Relaxed point defects in ZnSnO3 (R3c)

Each is one defect in a periodic cell, named by the atoms that it adds and removes. Nearby atoms may have rearranged, and its site needn't be the most stable one. Unless it was free, the lattice is the bulk crystal's, which may come from another functional.

One interstitial C atom (CO48Sn16Zn16, charge +2), loosely relaxed in r2SCAN:
81
Lattice="-5.2697 -9.1274 0 -10.5394 0 0 -5.2697 -3.0425 -9.3479" pbc="T T T"
Sn -18.445 -10.65 -8.687
Sn -13.195 -10.562 -8.589
Sn -15.725 -6.113 -8.588
Sn -10.605 -6.148 -8.59
O -9.695 -10.848 -7.696
O -17.724 -9.001 -7.693
O -7.076 -6.18 -7.736
O -9.722 -4.477 -7.734
O -12.109 -2.97 -7.692
O -6.918 -3.037 -7.735
O -14.956 -10.788 -7.627
O -12.393 -8.994 -7.632
O -14.768 -7.591 -7.63
O -9.528 -7.562 -7.632
O -12.364 -6.235 -7.631
O -15.037 -4.474 -7.627
Zn -10.521 -9.15 -7.028
Zn -15.839 -9.135 -7.029
Zn -13.165 -4.536 -7.028
Zn -7.905 -4.563 -6.817
Sn -13.175 -7.608 -6.261
Sn -7.921 -7.554 -6.33
Sn -10.485 -3.06 -6.331
Sn -5.309 -3.084 -6.329
O -16.53 -10.532 -5.42
O -8.967 -9.055 -5.421
O -14.025 -3.234 -5.419
Zn -18.441 -10.646 -5.277
O -11.26 -10.562 -5.337
O -14.186 -9.085 -5.294
O -16.692 -7.794 -5.334
O -11.391 -7.744 -5.295
O -13.949 -5.994 -5.297
O -8.667 -5.956 -5.314
O -11.576 -4.469 -5.332
O -6.322 -4.53 -5.313
O -8.727 -3.214 -5.313
Zn -15.828 -6.121 -4.683
Zn -10.561 -6.054 -4.679
Zn -7.869 -1.523 -4.681
Sn -15.818 -9.175 -4.009
Sn -10.499 -9.113 -4.011
Sn -13.211 -4.537 -4.011
Sn -7.906 -4.566 -3.901
O -7.248 -9.477 -3.173
O -12.488 -2.687 -3.163
O -3.988 -1.541 -3.173
O -12.257 -9.308 -2.987
O -15.109 -7.551 -2.99
O -9.773 -7.517 -2.98
O -6.893 -6.084 -2.996
O -12.162 -5.964 -2.99
O -9.727 -4.683 -2.995
O -4.416 -4.706 -2.981
O -7.097 -2.928 -2.995
O -9.531 -1.475 -2.98
C -2.638 -1.52 -2.695
Zn -13.177 -7.609 -2.405
Zn -7.921 -7.678 -2.294
Zn -10.6 -2.999 -2.296
Zn -5.201 -3.019 -2.298
Sn -10.537 -6.056 -1.649
Sn -5.301 -6.099 -1.65
Sn -7.882 -1.544 -1.649
O -13.872 -9.036 -0.68
O -6.369 -7.598 -0.698
O -11.593 -7.499 -0.679
O -14.062 -6.295 -0.683
O -11.3 -4.386 -0.694
O -6.052 -1.718 -0.694
O -8.769 -8.876 -0.569
O -8.774 -6.214 -0.642
O -6.045 -4.495 -0.642
O -3.743 -3.159 -0.574
O -8.899 -2.992 -0.64
O -11.204 -1.665 -0.573
Sn -2.636 -1.525 -0.593
Zn -10.659 -9.096 -0.012
Zn -15.72 -9.044 -0.009
Zn -13.149 -4.687 -0.012
Zn -7.906 -4.567 -0.027

One interstitial C atom (CO48Sn16Zn16, charge +4), loosely relaxed in r2SCAN:
81
Lattice="-5.2697 -9.1274 0 -10.5394 0 0 -5.2697 -3.0425 -9.3479" pbc="T T T"
Sn -7.91 -4.569 -9.192
Sn -18.444 -10.652 -8.758
Sn -13.195 -10.554 -8.619
Sn -10.615 -6.154 -8.622
Sn -15.719 -6.118 -8.621
O -14.976 -10.824 -7.681
O -12.392 -8.997 -7.664
O -14.768 -7.591 -7.668
O -9.493 -7.559 -7.677
O -12.363 -6.232 -7.662
O -7.102 -6.074 -7.739
O -9.617 -4.507 -7.739
O -15.064 -4.438 -7.684
O -6.996 -3.112 -7.737
O -9.615 -10.827 -7.603
O -17.741 -9.055 -7.632
O -12.155 -2.926 -7.621
Zn -15.824 -9.137 -7.067
Zn -10.529 -9.135 -7.058
Zn -13.181 -4.55 -7.065
Zn -7.907 -4.567 -6.509
Sn -13.176 -7.609 -6.299
Sn -7.937 -7.561 -6.317
Sn -5.298 -3.095 -6.316
Sn -10.485 -3.04 -6.317
Zn -18.452 -10.654 -5.83
O -16.563 -10.553 -5.373
O -14.181 -9.105 -5.353
O -8.929 -9.063 -5.364
O -16.696 -7.798 -5.352
O -11.377 -7.733 -5.351
O -13.969 -5.991 -5.355
O -14.039 -3.207 -5.364
O -11.254 -10.565 -5.347
O -11.577 -4.463 -5.345
O -8.657 -5.982 -5.24
O -6.306 -4.509 -5.239
O -8.758 -3.209 -5.239
Zn -13.123 -10.646 -4.677
Zn -15.833 -6.139 -4.681
Zn -10.573 -6.042 -4.678
Sn -15.779 -9.177 -4.056
Sn -10.514 -9.08 -4.051
Sn -13.233 -4.569 -4.054
Sn -7.906 -4.566 -3.784
O -7.209 -9.544 -3.027
O -12.258 -9.308 -3.021
O -15.109 -7.55 -3.025
O -9.786 -7.524 -2.972
O -6.902 -6.12 -2.964
O -12.159 -5.961 -3.024
O -9.752 -4.657 -2.962
O -4.4 -4.715 -2.971
O -7.061 -2.92 -2.962
O -12.564 -2.673 -3.026
O -9.529 -1.456 -2.974
O -3.937 -1.469 -3.021
C -2.632 -1.519 -3.037
Zn -13.175 -7.604 -2.476
Zn -7.954 -7.695 -2.253
Zn -10.593 -2.959 -2.258
Zn -5.17 -3.045 -2.253
Sn -5.3 -6.12 -1.656
Sn -10.554 -6.046 -1.656
Sn -7.862 -1.532 -1.657
O -13.88 -9.034 -0.706
O -6.326 -7.608 -0.655
O -11.59 -7.507 -0.706
O -14.056 -6.291 -0.71
O -8.773 -6.235 -0.669
O -6.031 -4.485 -0.67
O -11.329 -4.41 -0.661
O -8.918 -2.98 -0.669
O -6.059 -1.681 -0.659
O -8.674 -8.983 -0.616
O -3.697 -3.03 -0.615
O -11.347 -1.692 -0.618
Zn -15.72 -9.117 -0.112
Zn -10.6 -9.06 -0.107
Zn -13.207 -4.659 -0.097
Zn -7.909 -4.567 -0.056

One interstitial C atom (CO48Sn16Zn16), loosely relaxed in r2SCAN:
81
Lattice="-5.2697 -9.1274 0 -10.5394 0 0 -5.2697 -3.0425 -9.3479" pbc="T T T"
Zn -15.83 -12.156 -9.328
Zn -13.21 -7.588 -9.302
Zn -7.896 -7.564 -9.332
Sn -18.434 -10.606 -8.623
Sn -13.198 -10.629 -8.613
Sn -10.575 -6.081 -8.626
Sn -15.815 -6.034 -8.571
O -9.683 -10.678 -7.657
O -7.145 -6.236 -7.739
O -9.847 -4.427 -7.68
O -15.014 -4.333 -7.749
O -6.898 -2.974 -7.668
O -14.977 -10.78 -7.625
O -17.689 -8.988 -7.639
O -12.451 -8.982 -7.65
O -14.801 -7.503 -7.585
O -9.517 -7.511 -7.637
O -12.349 -6.229 -7.63
O -12.142 -2.947 -7.648
Zn -8 -4.52 -7.13
Zn -15.816 -9.104 -6.96
Zn -10.571 -9.023 -6.968
Zn -13.177 -4.529 -7.014
Sn -13.172 -7.604 -6.262
Sn -7.891 -7.584 -6.273
Sn -10.55 -3.036 -6.278
Sn -5.196 -2.863 -6.337
O -5.915 -5.421 -5.807
O -16.573 -10.601 -5.261
O -11.305 -10.398 -5.337
O -14.202 -9.076 -5.261
O -8.935 -9.035 -5.279
O -16.67 -7.935 -5.27
O -11.379 -7.72 -5.296
O -8.646 -5.956 -5.33
O -11.568 -4.51 -5.309
C -6.248 -4.361 -5.264
O -13.942 -3.182 -5.339
O -8.743 -3.208 -5.345
O -13.875 -6.015 -5.234
Zn -10.52 -6.055 -4.672
Zn -7.881 -1.543 -4.663
Zn -7.919 -10.614 -4.643
Zn -15.612 -6.454 -4.409
Sn -15.816 -9.244 -3.904
Sn -10.548 -9.084 -3.926
Sn -7.916 -4.566 -3.87
Sn -13.163 -4.546 -3.946
O -9.784 -7.471 -2.952
O -4.454 -4.761 -3
O -9.7 -4.718 -2.955
O -4.249 -1.464 -2.987
O -12.326 -9.267 -2.945
O -7.066 -9.322 -2.936
O -15.074 -7.599 -2.866
O -6.855 -6.091 -2.925
O -12.141 -6.006 -2.94
O -12.437 -2.95 -2.926
O -7.159 -2.885 -2.928
O -9.501 -1.523 -2.934
Zn -13.156 -7.59 -2.305
Zn -7.91 -7.636 -2.309
Zn -5.276 -3.048 -2.333
Zn -10.565 -3.058 -2.243
Sn -10.542 -6.069 -1.591
Sn -7.906 -1.5 -1.58
Sn -2.667 -1.527 -1.598
Sn -5.288 -6.084 -1.544
O -3.723 -2.992 -0.66
O -13.92 -8.979 -0.633
O -8.681 -9.007 -0.637
O -6.309 -7.554 -0.586
O -11.576 -7.533 -0.626
O -14.014 -6.208 -0.636
O -8.762 -6.23 -0.613
O -11.27 -4.437 -0.608
O -6.057 -4.445 -0.627
O -8.951 -2.969 -0.602
O -11.414 -1.685 -0.628
O -6.13 -1.665 -0.612
Zn -10.537 -0.01 -0.029

One interstitial C atom (CO48Sn16Zn16, charge +1, atomic moments summing to 0.8 μB), loosely relaxed in r2SCAN:
81
Lattice="-5.2697 -9.1274 0 -10.5394 0 0 -5.2697 -3.0425 -9.3479" pbc="T T T"
Zn -13.213 -7.595 -9.3
Zn -7.899 -7.562 -9.323
Zn -10.559 -3.045 -9.323
Sn -18.411 -10.597 -8.636
Sn -13.198 -10.634 -8.608
Sn -10.579 -6.077 -8.63
Sn -15.811 -6.04 -8.591
O -9.682 -10.627 -7.714
O -7.113 -6.213 -7.693
O -9.862 -4.424 -7.675
O -15.026 -4.328 -7.733
O -14.961 -10.788 -7.601
O -17.677 -8.981 -7.635
O -12.444 -8.994 -7.646
O -14.799 -7.502 -7.59
O -9.497 -7.482 -7.628
O -12.347 -6.237 -7.63
O -6.882 -2.978 -7.622
O -12.153 -2.944 -7.636
Zn -8.02 -4.524 -7.15
Zn -15.809 -9.105 -6.962
Zn -10.564 -8.986 -6.978
Zn -13.17 -4.539 -7.024
Sn -5.159 -2.808 -6.415
Sn -13.175 -7.612 -6.267
Sn -7.884 -7.59 -6.266
Sn -10.552 -3.035 -6.273
O -5.862 -5.349 -5.771
O -16.579 -10.591 -5.265
O -11.291 -10.451 -5.334
O -14.209 -9.076 -5.26
O -8.938 -9.046 -5.291
O -16.662 -7.888 -5.256
O -11.374 -7.745 -5.31
O -8.619 -5.939 -5.303
O -11.574 -4.509 -5.305
O -14 -3.188 -5.338
O -8.724 -3.24 -5.324
O -13.874 -6.013 -5.244
C -6.219 -4.346 -5.239
Zn -10.533 -6.074 -4.679
Zn -7.881 -1.541 -4.668
Zn -7.925 -10.628 -4.634
Zn -15.569 -6.469 -4.371
Sn -15.823 -9.245 -3.902
Sn -10.541 -9.094 -3.927
Sn -13.162 -4.554 -3.941
Sn -7.994 -4.57 -3.825
O -12.331 -9.293 -2.969
O -9.78 -7.467 -2.964
O -6.856 -6.048 -2.951
O -4.457 -4.77 -3.009
O -4.254 -1.467 -2.983
O -7.074 -9.31 -2.935
O -12.152 -6.027 -2.947
O -9.761 -4.715 -2.943
O -12.455 -2.936 -2.948
O -7.162 -2.929 -2.947
O -9.503 -1.535 -2.941
O -15.085 -7.615 -2.838
Zn -13.156 -7.611 -2.307
Zn -7.905 -7.616 -2.303
Zn -5.272 -3.051 -2.329
Zn -10.595 -3.046 -2.239
Sn -10.559 -6.081 -1.583
Sn -7.905 -1.511 -1.59
Sn -2.677 -1.519 -1.598
Sn -5.281 -6.079 -1.533
O -3.718 -2.991 -0.653
O -13.909 -8.985 -0.638
O -8.675 -9.018 -0.609
O -11.566 -7.553 -0.629
O -6.326 -7.553 -0.602
O -14.005 -6.202 -0.641
O -8.763 -6.236 -0.622
O -6.057 -4.451 -0.62
O -11.282 -4.436 -0.608
O -8.946 -2.97 -0.604
O -11.417 -1.684 -0.634
O -6.129 -1.678 -0.63
Zn -15.799 -9.132 -0.098

One interstitial C atom (CO48Sn16Zn16, charge +3, atomic moments summing to 0.7 μB), loosely relaxed in r2SCAN:
81
Lattice="-5.2697 -9.1274 0 -10.5394 0 0 -5.2697 -3.0425 -9.3479" pbc="T T T"
Sn -18.435 -10.628 -8.646
Sn -13.217 -10.626 -8.644
Sn -15.827 -6.088 -8.612
Sn -10.536 -6.094 -8.645
O -14.994 -10.793 -7.653
O -9.698 -10.708 -7.716
O -17.696 -8.978 -7.715
O -12.415 -9.026 -7.682
O -9.471 -7.51 -7.675
O -12.325 -6.312 -7.724
O -9.869 -4.41 -7.719
O -6.966 -3.032 -7.69
O -14.786 -7.525 -7.618
O -7.009 -6.173 -7.555
O -15.072 -4.418 -7.62
O -12.271 -2.959 -7.523
Zn -13.163 -4.652 -7.193
Zn -8.04 -4.583 -7.083
Zn -15.823 -9.109 -7.035
Zn -10.539 -9.041 -7.018
Sn -5.347 -2.9 -6.53
Sn -13.159 -7.639 -6.315
Sn -7.891 -7.617 -6.319
Sn -10.539 -3.013 -6.307
O -11.31 -10.538 -5.354
O -11.356 -7.758 -5.361
O -13.84 -5.927 -5.372
O -11.479 -4.559 -5.378
O -8.678 -3.261 -5.364
O -16.591 -10.582 -5.284
O -14.205 -9.073 -5.306
O -8.941 -9.081 -5.333
O -16.661 -7.851 -5.347
O -8.538 -5.93 -5.335
O -5.894 -4.337 -4.923
O -3.912 -3.266 -4.935
Zn -15.672 -6.332 -4.763
Zn -10.41 -6.143 -4.702
Zn -7.909 -1.536 -4.676
Zn -7.885 -10.553 -4.527
C -4.886 -3.809 -4.137
Sn -15.802 -9.171 -3.962
Sn -10.562 -9.104 -3.977
Sn -12.901 -4.656 -3.984
Sn -7.972 -4.56 -3.874
O -4.347 -4.688 -3.214
O -12.338 -9.307 -2.994
O -7.045 -9.298 -2.966
O -9.785 -7.46 -3.023
O -15.086 -7.45 -3.035
O -6.862 -6.021 -2.999
O -9.765 -4.723 -2.981
O -12.445 -2.935 -3.033
O -7.233 -2.918 -2.954
O -9.534 -1.477 -2.964
O -12.128 -6.116 -2.929
O -4.231 -1.38 -2.94
Zn -7.926 -7.616 -2.363
Zn -13.212 -7.647 -2.333
Zn -10.569 -3.033 -2.281
Zn -5.39 -2.808 -2.197
Sn -10.539 -6.098 -1.588
Sn -5.339 -6.124 -1.602
Sn -7.963 -1.497 -1.615
Sn -2.64 -1.507 -1.593
O -13.948 -8.984 -0.659
O -8.665 -8.996 -0.654
O -6.347 -7.577 -0.652
O -14.05 -6.235 -0.732
O -8.744 -6.219 -0.654
O -6 -4.417 -0.74
O -3.685 -2.986 -0.671
O -11.571 -7.576 -0.622
O -11.311 -4.445 -0.646
O -8.961 -2.959 -0.604
O -11.398 -1.707 -0.648
O -6.164 -1.675 -0.634
Zn -15.832 -9.14 -0.172
Zn -13.191 -4.583 -0.053
Zn -7.898 -4.536 -0.015
Zn -5.255 -0.009 -0.03
